Relaxed structures: Ti8Mn3Ag

In Ti8Mn3Ag, every Mn atom was replaced by Fe, Ni or Ru. Each began in the structure of Ti8Mn3Ag, and the atoms and the lattice relaxed within its symmetry.

Ti8Mn3Ag (P4/mmm), relaxed in HSE12s (our DFT code):
{"group": "P4/mmm", "cell": {"a": 2.995, "c": 20.406}, "sites": [["Ag", "1b", 0, 0, 0.5], ["Mn", "1a", 0, 0, 0], ["Mn", "2h", 0.5, 0.5, 0.2359], ["Ti", "2g", 0, 0, 0.1711], ["Ti", "2g", 0, 0, 0.3099], ["Ti", "2h", 0.5, 0.5, 0.0685], ["Ti", "2h", 0.5, 0.5, 0.401]]}

Ti8Mn3Ag (P4/mmm), relaxed in HSE06 (our DFT code):
{"group": "P4/mmm", "cell": {"a": 2.991, "c": 20.361}, "sites": [["Ag", "1b", 0, 0, 0.5], ["Mn", "1a", 0, 0, 0], ["Mn", "2h", 0.5, 0.5, 0.2352], ["Ti", "2g", 0, 0, 0.1713], ["Ti", "2g", 0, 0, 0.3099], ["Ti", "2h", 0.5, 0.5, 0.0684], ["Ti", "2h", 0.5, 0.5, 0.4009]]}

Ti8Mn3Ag (P4/mmm), relaxed in WC (SIESTA):
{"group": "P4/mmm", "cell": {"a": 2.986, "c": 19.921}, "sites": [["Ag", "1b", 0, 0, 0.5], ["Mn", "1a", 0, 0, 0], ["Mn", "2h", 0.5, 0.5, 0.236], ["Ti", "2g", 0, 0, 0.1685], ["Ti", "2g", 0, 0, 0.3107], ["Ti", "2h", 0.5, 0.5, 0.0704], ["Ti", "2h", 0.5, 0.5, 0.4021]]}

Ti8Fe3Ag (P4/mmm), relaxed in HSE12s (our DFT code):
{"group": "P4/mmm", "cell": {"a": 2.966, "c": 20.322}, "sites": [["Ag", "1b", 0, 0, 0.5], ["Fe", "1a", 0, 0, 0], ["Fe", "2h", 0.5, 0.5, 0.2351], ["Ti", "2g", 0, 0, 0.1649], ["Ti", "2g", 0, 0, 0.3086], ["Ti", "2h", 0.5, 0.5, 0.0717], ["Ti", "2h", 0.5, 0.5, 0.3991]]}

Ti8Ni3Ag (P4/mmm), relaxed in PBEsol (our DFT code):
{"group": "P4/mmm", "cell": {"a": 2.964, "c": 20.157}, "sites": [["Ag", "1b", 0, 0, 0.5], ["Ni", "1a", 0, 0, 0], ["Ni", "2h", 0.5, 0.5, 0.239], ["Ti", "2g", 0, 0, 0.1635], ["Ti", "2g", 0, 0, 0.3133], ["Ti", "2h", 0.5, 0.5, 0.0749], ["Ti", "2h", 0.5, 0.5, 0.403]]}

Ti8Ni3Ag (P4/mmm), relaxed in HSE12s (our DFT code):
{"group": "P4/mmm", "cell": {"a": 2.954, "c": 20.705}, "sites": [["Ag", "1b", 0, 0, 0.5], ["Ni", "1a", 0, 0, 0], ["Ni", "2h", 0.5, 0.5, 0.2394], ["Ti", "2g", 0, 0, 0.163], ["Ti", "2g", 0, 0, 0.313], ["Ti", "2h", 0.5, 0.5, 0.0752], ["Ti", "2h", 0.5, 0.5, 0.4011]]}

Ti8Ru3Ag (P4/mmm), relaxed in PBEsol (our DFT code):
{"group": "P4/mmm", "cell": {"a": 3.032, "c": 19.947}, "sites": [["Ag", "1b", 0, 0, 0.5], ["Ru", "1a", 0, 0, 0], ["Ru", "2h", 0.5, 0.5, 0.2398], ["Ti", "2g", 0, 0, 0.1644], ["Ti", "2g", 0, 0, 0.316], ["Ti", "2h", 0.5, 0.5, 0.0755], ["Ti", "2h", 0.5, 0.5, 0.4052]]}

Ti8Ru3Ag (P4/mmm), relaxed in HSE12s (our DFT code):
{"group": "P4/mmm", "cell": {"a": 3.033, "c": 20.35}, "sites": [["Ag", "1b", 0, 0, 0.5], ["Ru", "1a", 0, 0, 0], ["Ru", "2h", 0.5, 0.5, 0.2376], ["Ti", "2g", 0, 0, 0.1642], ["Ti", "2g", 0, 0, 0.3131], ["Ti", "2h", 0.5, 0.5, 0.074], ["Ti", "2h", 0.5, 0.5, 0.4017]]}

Ti8Ru3Ag (P4/mmm), relaxed in HSE06 (our DFT code):
{"group": "P4/mmm", "cell": {"a": 3.037, "c": 20.339}, "sites": [["Ag", "1b", 0, 0, 0.5], ["Ru", "1a", 0, 0, 0], ["Ru", "2h", 0.5, 0.5, 0.2379], ["Ti", "2g", 0, 0, 0.1643], ["Ti", "2g", 0, 0, 0.3137], ["Ti", "2h", 0.5, 0.5, 0.0742], ["Ti", "2h", 0.5, 0.5, 0.4023]]}

Ti8Ru3Ag (P4/mmm), relaxed in WC (SIESTA):
{"group": "P4/mmm", "cell": {"a": 3.045, "c": 19.967}, "sites": [["Ag", "1b", 0, 0, 0.5], ["Ru", "1a", 0, 0, 0], ["Ru", "2h", 0.5, 0.5, 0.2403], ["Ti", "2g", 0, 0, 0.1648], ["Ti", "2g", 0, 0, 0.3168], ["Ti", "2h", 0.5, 0.5, 0.0756], ["Ti", "2h", 0.5, 0.5, 0.4056]]}
